Relaxed structures: P63mc MoN(11-20) on Fd-3m ZnGa2O4(111)

1 cell of MoN(11-20) on 2 of ZnGa2O4(111), with [0001] along [1-10]; the film is strained by +4.4% and +2.6% in the plane and −2.7% along its normal. The learned potential PET-MAD placed the film on the substrate, for up to three pairs of terminations. DFT then relaxed up to 6 Å on each side of the interface, with the rest of the substrate held and the rest of the film rigid, and the same atoms of each slab alone.

The interface (32 Ga, 40 Mo, 40 N, 64 O and 16 Zn atoms), relaxed in r2SCAN+rVV10:
192
Lattice="-2.9424 5.0964 0 -8.8272 -5.0964 0 0 0 46.08" pbc="T T F"
Ga -5.886 3.393 6.887
Zn -5.973 -3.449 7.587
Zn -2.861 1.744 7.621
O -2.982 -0.127 7.731
O -7.248 2.604 7.749
O -4.54 2.577 7.74
O -10.18 -2.481 7.949
O -7.443 -2.467 7.906
O -8.798 -0.116 7.908
O -0.044 -0.025 8.04
O -5.845 0.022 8.056
Ga -8.789 -3.37 8.898
Ga -7.383 -0.867 8.88
Ga -10.254 -0.83 8.896
Ga -4.491 -0.826 9.083
Ga -5.906 1.618 9.083
Ga -4.317 4.302 9.112
O -2.935 -1.694 9.93
O -8.808 -1.688 10.037
O -7.503 -4.332 10.175
O -5.855 -1.556 10.212
O -7.217 0.804 10.214
O -4.504 0.796 10.191
O -1.366 0.766 10.215
O -2.961 3.531 10.216
Zn -5.932 -3.425 10.842
Zn -2.898 1.725 10.877
Ga -8.792 -5.076 11.418
Ga -5.921 -0.02 11.444
Zn -8.835 -1.703 11.965
Zn -2.934 -1.694 12.023
O -8.827 -3.553 12.694
O -10.433 -0.772 12.694
O -7.222 -0.772 12.694
O -4.548 -0.772 12.694
O -1.337 -0.772 12.694
O -5.885 1.544 12.694
O -5.885 -3.398 12.804
O -2.942 1.699 12.804
Ga -7.356 -4.247 13.84
Ga -5.885 -1.699 13.84
Ga -7.356 0.849 13.84
Ga -4.414 0.849 13.84
Ga -1.471 0.849 13.84
Ga -2.942 3.398 13.84
O -5.885 0 14.877
O 0 0 14.877
O -7.222 -2.626 14.987
O -4.548 -2.626 14.987
O -8.827 0.155 14.987
O -2.942 0.155 14.987
O -4.279 2.471 14.987
O -1.606 2.471 14.987
Zn -8.827 -1.699 15.642
Zn -2.942 -1.699 15.642
Ga -5.885 -3.398 16.243
Ga -2.942 1.699 16.243
Zn -5.885 0 16.843
Zn 0 0 16.843
O -7.222 -4.169 17.499
O -5.885 -1.854 17.499
O -7.49 0.927 17.499
O -4.279 0.927 17.499
O -1.605 0.927 17.499
O -2.942 3.243 17.499
O -8.827 -1.699 17.609
O -2.942 -1.699 17.609
Ga -7.356 -2.548 18.645
Ga -4.414 -2.548 18.645
Ga -8.827 0 18.645
Ga -2.942 0 18.645
Ga -4.414 2.548 18.645
Ga -1.471 2.548 18.645
O -5.885 -3.398 19.682
O -2.942 1.699 19.682
O -8.827 -3.243 19.792
O -10.164 -0.927 19.792
O -7.49 -0.927 19.792
O -4.279 -0.927 19.792
O -1.605 -0.927 19.792
O -5.885 1.854 19.792
Zn -5.876 0.005 20.366
Zn -2.942 5.096 20.491
Ga -8.873 -1.717 20.998
Ga -5.844 3.411 21.056
Zn -8.798 1.684 21.63
Zn -3.001 1.671 21.645
O -7.54 -2.563 22.248
O -10.194 -2.495 22.232
O -8.88 -0.183 22.299
O -5.843 -0.049 22.314
O -7.177 2.6 22.296
O -4.553 2.654 22.316
O -2.847 -0.16 22.385
O -11.695 0.022 22.523
Ga -7.348 -0.928 23.209
Ga -8.966 -3.391 23.384
Ga -4.36 -0.846 23.413
Ga -5.847 1.663 23.396
Ga -10.315 -0.942 23.51
Ga -4.363 4.184 23.698
O -5.895 -1.766 24.3
O -7.184 0.568 24.409
O -4.532 0.805 24.45
O -8.839 -1.786 24.479
O -2.878 3.345 24.458
O -2.995 -1.686 24.647
O -1.065 0.794 24.769
Zn -2.828 1.563 25.062
Zn -8.528 1.664 25.213
O -10.01 0.407 25.336
Ga -6.271 -0.548 25.668
Mo -8.46 -4.021 26.777
N -7.491 -1.581 26.821
Mo -9.418 -1.041 26.757
N -3.2 0.866 26.909
N -7.413 1.906 26.865
Mo -3.981 -1.21 26.98
Mo -5.2 1.38 26.988
N -2.977 4.315 26.959
N -9.781 -2.757 27.952
N -9.763 0.663 28.071
Mo -3.163 2.633 28.073
N -5.29 3.225 28.141
Mo -5.971 -2.374 28.178
N -5.363 -0.201 28.24
Mo -7.584 0.105 28.178
Mo -1.565 0.138 28.185
Mo -8.326 -3.752 29.453
N -7.535 -1.652 29.507
Mo -3.888 -1.218 29.541
Mo -9.635 -1.133 29.468
N -7.43 1.809 29.55
N -3.078 0.95 29.554
Mo -5.153 1.484 29.562
N -3.03 4.338 29.55
N -9.787 -2.748 30.893
Mo -5.946 -2.318 30.89
N -5.389 -0.198 30.95
Mo -7.663 0.087 30.876
Mo -1.51 0.232 30.895
N -9.768 0.674 30.892
Mo -3.209 2.65 30.948
N -5.329 3.224 30.947
Mo -8.391 -3.703 32.323
N -7.52 -1.62 32.32
Mo -3.973 -1.19 32.311
Mo -9.612 -1.005 32.315
N -3.087 0.869 32.318
Mo -5.209 1.498 32.322
N -7.432 1.76 32.319
N -3.027 4.355 32.32
N -9.807 -2.758 33.708
Mo -5.911 -2.359 33.68
N -5.389 -0.213 33.719
Mo -1.501 0.189 33.744
N -9.739 0.679 33.712
Mo -3.214 2.599 33.672
N -5.329 3.231 33.718
Mo -7.627 0.048 33.758
Mo -8.375 -3.721 35.132
N -7.5 -1.652 35.128
Mo -9.63 -1.048 35.147
N -3.096 0.918 35.125
Mo -5.214 1.503 35.139
N -7.455 1.801 35.126
N -3.03 4.329 35.123
Mo -3.956 -1.171 35.15
N -9.808 -2.756 36.493
Mo -5.914 -2.337 36.49
N -5.39 -0.208 36.495
Mo -7.635 0.067 36.473
Mo -1.5 0.209 36.471
N -9.747 0.677 36.499
Mo -3.224 2.614 36.489
N -5.329 3.218 36.499
N -7.533 -1.626 37.936
N -3.115 0.914 37.933
N -7.437 1.816 37.938
N -3.024 4.369 37.932
Mo -8.277 -3.693 37.994
Mo -9.694 -1.106 37.962
Mo -3.871 -1.141 37.969
Mo -5.282 1.444 37.972
Mo -5.961 -2.208 39.06
Mo -7.729 0.164 39.069
Mo -1.542 0.335 39.064
Mo -3.31 2.712 39.057
N -9.895 -2.844 39.215
N -5.485 -0.292 39.212
N -9.627 0.707 39.218
N -5.208 3.259 39.216

The strained slab of P63mc MoN(11-20) alone (40 Mo and 40 N atoms), relaxed in r2SCAN+rVV10:
80
Lattice="-2.9424 5.0964 0 -8.8272 -5.0964 0 0 0 25.6" pbc="T T F"
N -7.582 -1.732 6.621
N -3.187 0.848 6.626
N -7.292 1.873 6.624
N -2.864 4.389 6.623
Mo -8.353 -3.889 6.773
Mo -3.948 -1.317 6.762
Mo -9.433 -1.115 6.772
Mo -5.042 1.45 6.764
Mo -5.994 -2.394 7.784
Mo -3.083 2.685 7.781
N -9.792 -2.757 7.861
N -5.379 -0.206 7.877
Mo -7.486 0.134 7.895
Mo -1.584 0.144 7.892
N -9.696 0.693 7.865
N -5.288 3.248 7.873
Mo -8.314 -3.756 9.315
N -7.44 -1.663 9.309
Mo -3.922 -1.214 9.317
Mo -9.575 -1.086 9.317
N -3.045 0.935 9.316
Mo -5.137 1.48 9.316
N -7.433 1.796 9.316
N -3.001 4.303 9.31
Mo -7.598 0.077 10.639
Mo -1.475 0.216 10.649
N -9.736 -2.751 10.694
Mo -5.89 -2.338 10.725
N -5.324 -0.204 10.697
N -9.728 0.654 10.689
Mo -3.188 2.621 10.73
N -5.315 3.196 10.7
Mo -8.348 -3.714 12.11
N -7.478 -1.631 12.107
Mo -3.931 -1.201 12.097
Mo -9.57 -1.016 12.102
N -3.045 0.858 12.105
Mo -5.167 1.486 12.108
N -7.39 1.749 12.106
N -2.985 4.344 12.106
N -9.765 -2.769 13.495
Mo -5.869 -2.37 13.467
N -5.347 -0.224 13.506
Mo -7.585 0.037 13.545
Mo -1.459 0.178 13.531
N -9.697 0.668 13.499
Mo -3.172 2.587 13.458
N -5.286 3.22 13.504
Mo -8.332 -3.732 14.919
N -7.458 -1.663 14.915
Mo -3.913 -1.182 14.937
Mo -9.588 -1.059 14.934
N -3.054 0.907 14.911
Mo -5.171 1.491 14.926
N -7.412 1.79 14.913
N -2.987 4.317 14.91
N -9.765 -2.767 16.279
Mo -5.872 -2.348 16.277
N -5.347 -0.219 16.282
Mo -7.593 0.055 16.26
Mo -1.457 0.198 16.258
N -9.705 0.666 16.286
Mo -3.181 2.603 16.276
N -5.286 3.207 16.285
N -7.491 -1.637 17.723
Mo -9.651 -1.117 17.749
N -3.072 0.903 17.719
N -7.394 1.805 17.725
N -2.982 4.358 17.719
Mo -8.234 -3.704 17.781
Mo -3.828 -1.152 17.756
Mo -5.24 1.433 17.759
Mo -5.918 -2.219 18.847
Mo -3.268 2.701 18.844
Mo -7.687 0.153 18.856
Mo -1.5 0.324 18.851
N -9.853 -2.855 19.002
N -5.442 -0.303 18.999
N -9.584 0.696 19.005
N -5.166 3.248 19.003

The interface (32 Ga, 40 Mo, 40 N, 64 O and 16 Zn atoms), relaxed in r2SCAN+rVV10:
192
Lattice="-2.9424 5.0964 0 -8.8272 -5.0964 0 0 0 46.08" pbc="T T F"
Ga -5.886 3.393 6.898
Zn -5.973 -3.449 7.599
Zn -2.861 1.744 7.632
O -2.982 -0.127 7.743
O -7.248 2.604 7.76
O -4.54 2.577 7.751
O -7.443 -2.467 7.917
O -8.798 -0.116 7.919
O -10.18 -2.481 7.961
O -5.845 0.022 8.067
O -0.044 -0.025 8.051
Ga -8.789 -3.37 8.91
Ga -7.383 -0.867 8.891
Ga -10.254 -0.83 8.908
Ga -4.491 -0.826 9.095
Ga -5.906 1.618 9.095
Ga -4.317 4.302 9.123
O -2.935 -1.694 9.942
O -8.808 -1.688 10.048
O -7.503 -4.332 10.187
O -5.855 -1.556 10.224
O -7.217 0.804 10.225
O -4.504 0.796 10.202
O -1.366 0.766 10.226
O -2.961 3.531 10.227
Zn -5.932 -3.425 10.853
Zn -2.898 1.725 10.889
Ga -8.792 -5.076 11.429
Ga -5.921 -0.02 11.456
Zn -8.835 -1.703 11.977
Zn -2.934 -1.694 12.035
O -8.827 -3.553 12.705
O -10.433 -0.772 12.705
O -7.222 -0.772 12.705
O -4.548 -0.772 12.705
O -1.337 -0.772 12.705
O -5.885 1.544 12.705
O -5.885 -3.398 12.815
O -2.942 1.699 12.815
Ga -7.356 -4.247 13.852
Ga -5.885 -1.699 13.852
Ga -7.356 0.849 13.852
Ga -4.414 0.849 13.852
Ga -1.471 0.849 13.852
Ga -2.942 3.398 13.852
O -5.885 0 14.888
O 0 0 14.888
O -7.222 -2.626 14.998
O -4.548 -2.626 14.998
O -8.827 0.155 14.998
O -2.942 0.155 14.998
O -4.279 2.471 14.998
O -1.606 2.471 14.998
Zn -8.827 -1.699 15.654
Zn -2.942 -1.699 15.654
Ga -5.885 -3.398 16.254
Ga -2.942 1.699 16.254
Zn -5.885 0 16.855
Zn 0 0 16.855
O -7.222 -4.169 17.51
O -5.885 -1.854 17.51
O -7.49 0.927 17.51
O -4.279 0.927 17.51
O -1.605 0.927 17.51
O -2.942 3.243 17.51
O -8.827 -1.699 17.62
O -2.942 -1.699 17.62
Ga -7.356 -2.548 18.657
Ga -4.414 -2.548 18.657
Ga -8.827 0 18.657
Ga -2.942 0 18.657
Ga -4.414 2.548 18.657
Ga -1.471 2.548 18.657
O -5.885 -3.398 19.693
O -2.942 1.699 19.693
O -8.827 -3.243 19.803
O -10.164 -0.927 19.803
O -7.49 -0.927 19.803
O -4.279 -0.927 19.803
O -1.605 -0.927 19.803
O -5.885 1.854 19.803
Zn -5.871 0.01 20.318
Zn -8.829 -5.091 20.503
Ga -8.905 -1.745 21.021
Ga -5.852 3.412 21.065
Zn -8.789 1.698 21.643
Zn -2.947 1.729 21.683
O -10.126 -2.498 22.325
O -7.523 -2.521 22.27
O -8.867 -0.182 22.261
O -5.752 0.032 22.278
O -7.167 2.627 22.32
O -4.563 2.67 22.324
O -2.864 -0.127 22.426
O -8.781 -5.04 22.487
Ga -7.25 -0.835 23.028
Ga -5.844 1.7 23.431
Ga -8.808 -3.38 23.542
Ga -10.329 -0.874 23.517
Ga -4.364 -0.798 23.454
Ga -4.347 4.266 23.618
O -5.873 -1.763 24.235
O -7.23 0.525 24.328
O -2.936 3.35 24.377
O -4.601 0.844 24.575
O -8.992 -1.683 24.669
O -3.014 -1.643 24.692
O -10.304 0.827 24.735
O -1.108 0.788 24.8
Zn -2.84 1.614 25.055
Zn -8.572 1.605 25.163
Ga -6.534 -0.753 25.624
Mo -8.292 -4.272 26.602
N -7.411 -2.003 26.81
Mo -9.483 -1.56 26.757
Mo -3.558 -1.351 26.779
N -3.116 0.657 26.835
N -7.336 1.746 26.771
N -2.821 4.108 26.816
Mo -5.265 0.949 26.906
N -9.526 0.17 27.928
N -9.537 -3.245 27.971
Mo -2.815 2.445 27.973
Mo -5.949 -2.763 28.142
N -5.086 -0.761 28.088
Mo -7.35 -0.158 28.098
Mo -1.59 -0.231 28.074
N -5.087 2.773 28.058
Mo -7.987 -3.966 29.385
N -7.431 -1.842 29.475
Mo -9.651 -1.551 29.472
Mo -3.633 -1.434 29.473
N -2.984 0.694 29.469
Mo -5.199 1.072 29.483
N -7.331 1.553 29.479
N -2.928 4.1 29.464
N -9.504 -3.298 30.836
Mo -5.982 -2.83 30.795
Mo -1.554 -0.276 30.82
Mo -7.197 -0.146 30.844
N -9.493 0.162 30.823
N -5.108 -0.713 30.868
Mo -2.803 2.398 30.872
N -5.024 2.674 30.86
N -7.42 -1.841 32.237
Mo -9.646 -1.579 32.205
Mo -3.518 -1.436 32.197
N -3.009 0.712 32.242
N -7.353 1.595 32.233
N -2.939 4.138 32.244
Mo -7.93 -3.985 32.283
Mo -5.23 0.972 32.269
N -9.546 -3.268 33.635
Mo -5.981 -2.807 33.637
N -5.097 -0.75 33.634
Mo -1.612 -0.245 33.631
Mo -7.214 -0.125 33.626
N -9.44 0.137 33.633
Mo -2.829 2.445 33.638
N -5.067 2.732 33.635
Mo -7.948 -3.985 35.023
N -7.407 -1.844 35.043
Mo -5.228 0.982 35.032
N -7.35 1.582 35.044
N -2.943 4.137 35.049
Mo -9.642 -1.565 35.09
Mo -3.543 -1.438 35.099
N -2.997 0.7 35.054
N -9.518 -3.289 36.424
Mo -6.005 -2.814 36.396
N -5.12 -0.726 36.42
Mo -1.577 -0.269 36.41
Mo -7.222 -0.12 36.4
N -9.466 0.158 36.412
Mo -2.81 2.418 36.404
N -5.052 2.691 36.424
N -7.43 -1.867 37.849
Mo -9.585 -1.502 37.841
Mo -3.62 -1.46 37.849
N -7.329 1.587 37.848
N -3.008 0.67 37.869
N -2.908 4.123 37.868
Mo -8.057 -3.995 37.981
Mo -5.167 1.06 37.961
Mo -5.957 -2.894 38.975
Mo -1.539 -0.38 38.987
Mo -7.171 -0.196 38.976
Mo -2.733 2.333 38.989
N -9.644 -3.317 39.146
N -5.255 -0.759 39.148
N -9.373 0.26 39.145
N -4.954 2.778 39.144

The strained slab of P63mc MoN(11-20) alone (40 Mo and 40 N atoms), relaxed in r2SCAN+rVV10:
80
Lattice="-2.9424 5.0964 0 -8.8272 -5.0964 0 0 0 25.6" pbc="T T F"
N -7.326 -2.015 6.627
N -2.915 0.538 6.617
N -7.025 1.551 6.628
N -2.614 4.115 6.618
Mo -7.731 -3.927 6.771
Mo -9.601 -1.6 6.757
Mo -3.304 -1.363 6.752
Mo -5.168 0.95 6.766
Mo -5.666 -2.858 7.835
Mo -7.123 -0.304 7.818
Mo -1.271 -0.3 7.844
Mo -2.713 2.265 7.849
N -9.334 -3.392 7.872
N -4.907 -0.865 7.853
N -9.231 0.037 7.854
N -4.83 2.606 7.871
Mo -7.765 -4.035 9.304
N -7.187 -1.931 9.307
Mo -9.462 -1.631 9.32
Mo -3.345 -1.5 9.318
N -2.784 0.616 9.31
Mo -5.059 0.921 9.302
N -7.165 1.473 9.308
N -2.749 4.037 9.311
N -9.289 -3.368 10.688
Mo -5.78 -2.926 10.681
N -4.896 -0.801 10.695
Mo -1.368 -0.362 10.68
Mo -7.012 -0.24 10.693
N -9.296 0.059 10.697
Mo -2.604 2.323 10.678
N -4.869 2.582 10.685
Mo -7.732 -4.073 12.141
N -7.223 -1.929 12.095
Mo -9.448 -1.667 12.063
Mo -3.32 -1.524 12.055
N -2.811 0.624 12.101
Mo -5.033 0.884 12.127
N -7.155 1.507 12.091
N -2.741 4.05 12.102
N -9.349 -3.356 13.493
Mo -5.783 -2.895 13.495
N -4.899 -0.838 13.493
Mo -1.415 -0.333 13.489
Mo -7.016 -0.213 13.484
N -9.242 0.049 13.492
Mo -2.631 2.357 13.497
N -4.87 2.644 13.494
Mo -7.75 -4.073 14.882
N -7.209 -1.932 14.901
Mo -9.444 -1.653 14.948
N -2.8 0.612 14.912
Mo -5.03 0.894 14.891
N -7.152 1.494 14.902
N -2.745 4.049 14.907
Mo -3.345 -1.526 14.957
N -9.32 -3.377 16.282
Mo -5.807 -2.902 16.254
N -4.922 -0.814 16.278
Mo -1.379 -0.357 16.269
Mo -7.024 -0.208 16.258
N -9.268 0.07 16.271
Mo -2.612 2.33 16.262
N -4.855 2.603 16.282
N -7.233 -1.955 17.707
Mo -9.387 -1.59 17.7
Mo -3.422 -1.548 17.707
N -2.811 0.582 17.728
N -7.131 1.5 17.707
N -2.711 4.035 17.726
Mo -7.86 -4.083 17.84
Mo -4.969 0.972 17.819
Mo -5.759 -2.982 18.833
Mo -1.341 -0.468 18.846
Mo -6.973 -0.284 18.834
Mo -2.535 2.245 18.847
N -9.446 -3.405 19.004
N -5.057 -0.847 19.007
N -9.175 0.172 19.003
N -4.756 2.69 19.002

The interface (32 Ga, 40 Mo, 40 N, 64 O and 16 Zn atoms), relaxed in r2SCAN+rVV10:
192
Lattice="-2.9424 5.0964 0 -8.8272 -5.0964 0 0 0 48" pbc="T T F"
Ga -5.886 3.393 7.394
Zn -5.973 -3.449 8.095
Zn -2.861 1.744 8.128
O -2.982 -0.127 8.239
O -4.54 2.577 8.247
O -7.248 2.604 8.256
O -7.443 -2.467 8.413
O -8.798 -0.116 8.415
O -10.18 -2.481 8.457
O -0.044 -0.025 8.547
O -5.845 0.022 8.563
Ga -8.789 -3.37 9.406
Ga -7.383 -0.867 9.387
Ga -10.254 -0.83 9.403
Ga -4.491 -0.826 9.59
Ga -5.906 1.618 9.591
Ga -4.317 4.302 9.619
O -2.935 -1.694 10.438
O -8.808 -1.688 10.544
O -7.503 -4.332 10.683
O -5.855 -1.556 10.72
O -7.217 0.804 10.721
O -4.504 0.796 10.698
O -1.366 0.766 10.722
O -2.961 3.531 10.723
Zn -5.932 -3.425 11.349
Zn -2.898 1.725 11.384
Ga -8.792 -5.076 11.925
Ga -5.921 -0.02 11.951
Zn -8.835 -1.703 12.472
Zn -2.934 -1.694 12.531
O -8.827 -3.553 13.201
O -10.433 -0.772 13.201
O -7.222 -0.772 13.201
O -4.548 -0.772 13.201
O -1.337 -0.772 13.201
O -5.885 1.544 13.201
O -5.885 -3.398 13.311
O -2.942 1.699 13.311
Ga -7.356 -4.247 14.348
Ga -5.885 -1.699 14.348
Ga -7.356 0.849 14.348
Ga -4.414 0.849 14.348
Ga -1.471 0.849 14.348
Ga -2.942 3.398 14.348
O -5.885 0 15.384
O 0 0 15.384
O -7.222 -2.626 15.494
O -4.548 -2.626 15.494
O -8.827 0.155 15.494
O -2.942 0.155 15.494
O -4.279 2.471 15.494
O -1.606 2.471 15.494
Zn -8.827 -1.699 16.149
Zn -2.942 -1.699 16.149
Ga -5.885 -3.398 16.75
Ga -2.942 1.699 16.75
Zn -5.885 0 17.351
Zn 0 0 17.351
O -7.222 -4.169 18.006
O -5.885 -1.854 18.006
O -7.49 0.927 18.006
O -4.279 0.927 18.006
O -1.605 0.927 18.006
O -2.942 3.243 18.006
O -8.827 -1.699 18.116
O -2.942 -1.699 18.116
Ga -7.356 -2.548 19.152
Ga -4.414 -2.548 19.152
Ga -8.827 0 19.152
Ga -2.942 0 19.152
Ga -4.414 2.548 19.152
Ga -1.471 2.548 19.152
O -5.885 -3.398 20.189
O -2.942 1.699 20.189
O -8.827 -3.243 20.299
O -10.164 -0.927 20.299
O -7.49 -0.927 20.299
O -4.279 -0.927 20.299
O -1.605 -0.927 20.299
O -5.885 1.854 20.299
Zn -0.014 -0.002 20.902
Zn -5.877 0.007 20.963
Ga -8.804 -1.721 21.518
Ga -2.933 -1.693 21.566
Zn -8.819 1.688 22.136
Zn -2.994 1.694 22.123
O -10.167 -2.504 22.762
O -7.503 -2.498 22.84
O -4.299 -2.465 22.798
O -8.82 -0.202 22.79
O -4.55 2.636 22.844
O -2.958 -0.121 22.852
O -5.898 0.024 22.939
O -0.091 0.014 22.865
Ga -10.383 -0.897 23.759
Ga -8.845 -3.447 23.921
Ga -7.383 -0.859 23.95
Ga -4.417 -0.854 23.975
Ga -5.91 1.739 23.982
Ga -1.526 -0.801 24.076
O -10.347 0.594 24.924
O -2.962 -1.682 24.991
O -5.912 -1.529 25.042
O -2.92 3.631 25.013
O -8.87 -1.816 25.122
O -7.261 0.764 25.092
O -4.654 0.734 25.202
O -1.306 0.895 25.2
Zn -5.905 -3.367 25.526
Zn -3.083 1.735 25.467
Ga -6.02 -0.066 26.413
Mo -10.674 -0.531 26.747
Mo -9.151 -3.113 26.932
N -7.085 -3.482 27.128
N -2.39 2.569 27.14
N -9.09 -1.272 28.038
N -0.363 0.199 28.083
N -4.6 1.219 28.338
N -4.808 -2.362 28.417
Mo -6.81 -1.756 28.401
Mo -8.58 0.779 28.369
Mo -2.35 0.933 28.385
Mo -3.988 3.185 28.43
N -2.617 -0.866 29.535
Mo -10.583 -0.455 29.546
Mo -6.056 2.1 29.521
Mo -9.159 -3.045 29.603
N -6.941 0.033 29.609
N -7.021 -3.483 29.715
Mo -4.822 -0.59 29.665
N -2.508 2.552 29.69
Mo -6.863 -1.738 31.012
N -9.064 -1.436 30.999
N -0.304 0.296 30.995
Mo -8.485 0.703 31.026
Mo -2.406 0.813 31.039
N -4.692 1.179 31.026
Mo -4.118 3.238 31.034
N -4.717 -2.302 31.054
Mo -4.843 -0.574 32.345
N -7.028 -3.399 32.426
N -2.612 -0.856 32.421
Mo -10.475 -0.435 32.383
N -6.958 0.028 32.428
N -2.545 2.581 32.416
Mo -9.25 -3.138 32.453
Mo -6.065 2.097 32.467
N -4.739 -2.282 33.819
Mo -6.848 -1.666 33.822
N -9.087 -1.378 33.819
N -0.289 0.236 33.818
Mo -8.574 0.741 33.814
Mo -2.406 0.861 33.809
N -4.632 1.123 33.817
Mo -4.115 3.276 33.82
N -7.026 -3.404 35.211
Mo -9.252 -3.141 35.179
N -2.615 -0.851 35.216
Mo -4.836 -0.59 35.243
N -6.958 0.033 35.207
Mo -6.066 2.098 35.17
N -2.544 2.576 35.218
Mo -10.478 -0.451 35.257
N -4.717 -2.283 36.588
Mo -6.826 -1.667 36.614
N -9.071 -1.41 36.62
N -0.313 0.279 36.621
Mo -8.498 0.735 36.585
Mo -2.45 0.836 36.594
N -4.691 1.17 36.598
Mo -4.156 3.284 36.621
N -7.027 -3.432 37.948
N -2.512 2.572 37.947
Mo -9.199 -3.116 37.987
Mo -4.831 -0.604 38.029
Mo -10.525 -0.488 37.967
N -2.594 -0.892 38.114
N -6.912 -0.005 38.117
Mo -6.039 2.093 38.151
Mo -8.565 0.808 39.245
N -4.804 -2.35 39.268
Mo -6.864 -1.913 39.28
Mo -2.479 0.947 39.259
N -4.566 1.215 39.281
Mo -3.91 3.219 39.275
N -8.996 -1.319 39.497
N -0.414 0.243 39.507
Mo -9.336 -3.027 40.535
Mo -10.52 -0.315 40.54
N -7.09 -3.5 40.642
N -2.409 2.616 40.645

The strained slab of P63mc MoN(11-20) alone (40 Mo and 40 N atoms), relaxed in r2SCAN+rVV10:
80
Lattice="-2.9424 5.0964 0 -8.8272 -5.0964 0 0 0 26.88" pbc="T T F"
N -7.128 -3.65 6.703
N -2.245 2.583 6.695
Mo -9.094 -3.102 6.904
N -8.379 -1.044 6.906
Mo -10.555 -0.548 6.903
N -0.932 -0.127 6.892
Mo -6.843 -1.921 7.947
Mo -2.39 0.824 7.934
N -4.526 1.216 7.947
Mo -3.89 3.208 7.933
N -4.794 -2.41 7.985
Mo -8.478 0.688 7.957
Mo -5.952 2.013 9.124
N -2.555 -0.943 9.165
N -6.864 -0.053 9.169
N -6.948 -3.512 9.32
Mo -9.081 -3.133 9.331
Mo -4.781 -0.716 9.259
Mo -10.555 -0.592 9.342
N -2.471 2.473 9.311
Mo -6.784 -1.77 10.613
N -9.008 -1.452 10.62
N -0.294 0.207 10.613
Mo -8.417 0.638 10.646
Mo -2.382 0.72 10.644
N -4.674 1.115 10.635
Mo -4.085 3.192 10.607
N -4.662 -2.345 10.656
N -6.987 -3.461 12.047
N -2.571 -0.918 12.042
Mo -4.79 -0.622 11.993
N -6.917 -0.035 12.049
N -2.503 2.519 12.037
Mo -9.208 -3.201 12.073
Mo -10.433 -0.49 12.056
Mo -6.023 2.035 12.087
N -4.697 -2.344 13.439
Mo -6.807 -1.728 13.443
N -9.045 -1.441 13.44
N -0.247 0.173 13.439
Mo -8.533 0.679 13.435
Mo -2.365 0.799 13.43
N -4.59 1.061 13.438
Mo -4.074 3.213 13.441
N -6.985 -3.466 14.832
Mo -9.211 -3.204 14.8
N -2.573 -0.913 14.837
N -6.917 -0.029 14.828
Mo -6.025 2.036 14.791
N -2.503 2.514 14.839
Mo -4.795 -0.652 14.864
Mo -10.437 -0.514 14.878
N -4.675 -2.346 16.209
Mo -6.784 -1.729 16.235
N -9.029 -1.472 16.241
N -0.272 0.217 16.242
Mo -8.457 0.673 16.206
Mo -2.408 0.774 16.215
N -4.65 1.108 16.219
Mo -4.115 3.222 16.242
N -6.985 -3.494 17.569
Mo -9.157 -3.178 17.608
Mo -4.79 -0.666 17.65
Mo -10.484 -0.55 17.588
N -2.471 2.51 17.568
N -2.552 -0.954 17.735
N -6.871 -0.068 17.738
Mo -5.998 2.031 17.771
N -4.763 -2.412 18.889
Mo -6.823 -1.975 18.901
Mo -8.524 0.746 18.866
Mo -2.437 0.885 18.88
N -4.525 1.153 18.902
Mo -3.869 3.157 18.896
N -8.954 -1.381 19.118
N -0.372 0.18 19.128
Mo -9.294 -3.089 20.157
Mo -10.478 -0.377 20.161
N -7.049 -3.563 20.263
N -2.367 2.554 20.266
